Relaxed surfaces of HgSO4 (Pmn21)

Miller indices refer to the conventional cell with roughly a = 6.5 Å, b = 4.8 Å, c = 4.8 Å. A slab's termination, or an adsorbate's site, needn't be the most stable one. Unless it was free, the lattice is the bulk crystal's, which may come from another functional.

A (010) slab (6 Hg, 24 O and 6 S atoms), relaxed in r2SCAN+rVV10:
36
Lattice="4.8301 0 0 0 6.5703 0 0 0 26.834" pbc="T T F"
O 2.767 2.105 6.997
O 2.767 4.465 6.997
Hg 2.562 0 7.411
O 0.763 3.285 7.786
S 2.221 3.285 7.759
O 0.271 0 8.076
O 2.716 3.285 9.157
S 0.082 0 9.551
O 3.448 0 9.781
Hg 4.767 3.285 10.12
O 0.742 1.174 10.174
O 0.742 5.396 10.174
O 3.091 2.113 11.899
O 3.091 4.457 11.899
Hg 2.387 0 11.969
O 0.972 3.285 12.347
S 2.433 3.285 12.545
O 0.26 0 12.828
O 2.675 3.285 14.007
S 0.018 0 14.289
O 3.387 0 14.487
O 0.676 1.172 14.935
Hg 4.802 3.285 14.865
O 0.676 5.398 14.935
Hg 2.352 0 16.714
O 3.157 2.111 16.66
O 3.157 4.459 16.66
O 1.033 3.285 17.053
S 2.497 3.285 17.283
O 0.301 0 17.677
O 2.686 3.285 18.758
O 3.179 0 19.048
S 4.636 0 19.075
Hg 0.147 3.285 19.423
O 0.352 1.18 19.837
O 0.352 5.39 19.837

A (100) slab (8 Hg, 32 O and 8 S atoms), relaxed in r2SCAN+rVV10:
48
Lattice="4.8301 0 0 0 9.5527 0 0 0 26.3376" pbc="T T F"
O 0.225 5.582 6.969
O 1.023 0.273 7.11
O 0.695 2.659 7.376
O 3.738 1.198 7.894
S 0.362 1.313 7.966
Hg 2.056 4.014 8.148
S 4.465 6.166 8.148
Hg 2.513 8.665 8.128
O 2.97 5.919 8.232
O 4.559 7.654 8.182
O 0.897 1.212 9.339
O 0.31 5.584 9.352
O 3.049 3.725 10.288
O 3.026 8.702 10.331
Hg 4.725 0.813 11.391
O 2.541 6.536 11.357
O 0.879 8.235 11.418
S 2.399 3.17 11.493
O 0.937 3.356 11.494
Hg 4.694 5.615 11.533
S 2.343 8.001 11.463
O 2.665 1.715 11.624
O 3.033 3.906 12.647
O 2.978 8.552 12.677
O 0.565 0.971 13.572
O 0.609 5.603 13.605
O 0.255 7.803 14.613
Hg 2.275 3.904 14.709
O 3.345 6.175 14.75
O 3.296 1.277 14.833
S 4.761 1.508 14.793
S 4.809 6.351 14.752
O 0.13 2.972 14.912
Hg 2.313 8.703 14.865
O 0.61 0.795 15.918
O 0.623 5.799 15.962
O 2.719 3.965 16.891
O 3.324 8.294 16.924
O 0.546 3.627 18.007
Hg 0.133 0.866 18.143
O 2.135 1.894 18.052
S 2.039 3.383 18.09
Hg 4.469 5.532 18.106
S 2.795 8.224 18.299
O 1.34 8.32 18.376
O 3.16 6.904 18.928
O 3.433 9.301 19.13
O 2.627 3.963 19.273

A (010) slab (10 Hg, 40 O and 10 S atoms), relaxed in r2SCAN+rVV10 with the first 24 atoms held:
60
Lattice="4.8301 0 0 0 6.5703 0 0 0 36.3867" pbc="T T F"
O 2.677 3.285 14.031
S 4.82 0 14.246
O 3.366 0 14.428
O 0.623 1.171 14.899
O 0.623 5.399 14.899
Hg 4.758 3.285 14.988
Hg 2.343 0 16.623
O 3.038 2.114 16.711
O 3.038 4.456 16.711
O 0.951 3.285 17.183
S 2.405 3.285 17.364
O 0.262 0 17.579
O 2.677 3.285 18.808
S 4.82 0 19.022
O 3.366 0 19.204
O 0.623 1.171 19.676
O 0.623 5.399 19.676
Hg 4.758 3.285 19.764
Hg 2.343 0 21.399
O 3.038 2.114 21.487
O 3.038 4.456 21.487
O 0.951 3.285 21.959
S 2.405 3.285 22.141
O 0.262 0 22.356
O 2.775 2.106 7.008
O 2.775 4.464 7.008
Hg 2.572 0 7.404
O 0.775 3.285 7.807
S 2.231 3.285 7.774
O 0.28 0 8.065
O 2.733 3.285 9.169
S 0.094 0 9.54
O 3.461 0 9.771
O 0.756 1.174 10.162
Hg 4.775 3.285 10.15
O 0.756 5.397 10.162
Hg 2.385 0 11.932
O 3.096 2.113 11.923
O 3.096 4.457 11.923
O 0.976 3.285 12.37
S 2.435 3.285 12.568
O 0.254 0 12.792
O 2.669 3.285 23.594
S 0.02 0 23.819
O 3.391 0 24.017
O 0.681 1.172 24.464
Hg 4.8 3.285 24.454
O 0.681 5.399 24.464
Hg 2.359 0 26.236
O 3.171 2.111 26.225
O 3.171 4.459 26.225
O 1.045 3.285 26.616
S 2.509 3.285 26.847
O 0.318 0 27.218
O 2.695 3.285 28.322
O 3.19 0 28.58
S 4.646 0 28.613
Hg 0.157 3.285 28.982
O 0.36 1.179 29.379
O 0.36 5.391 29.379
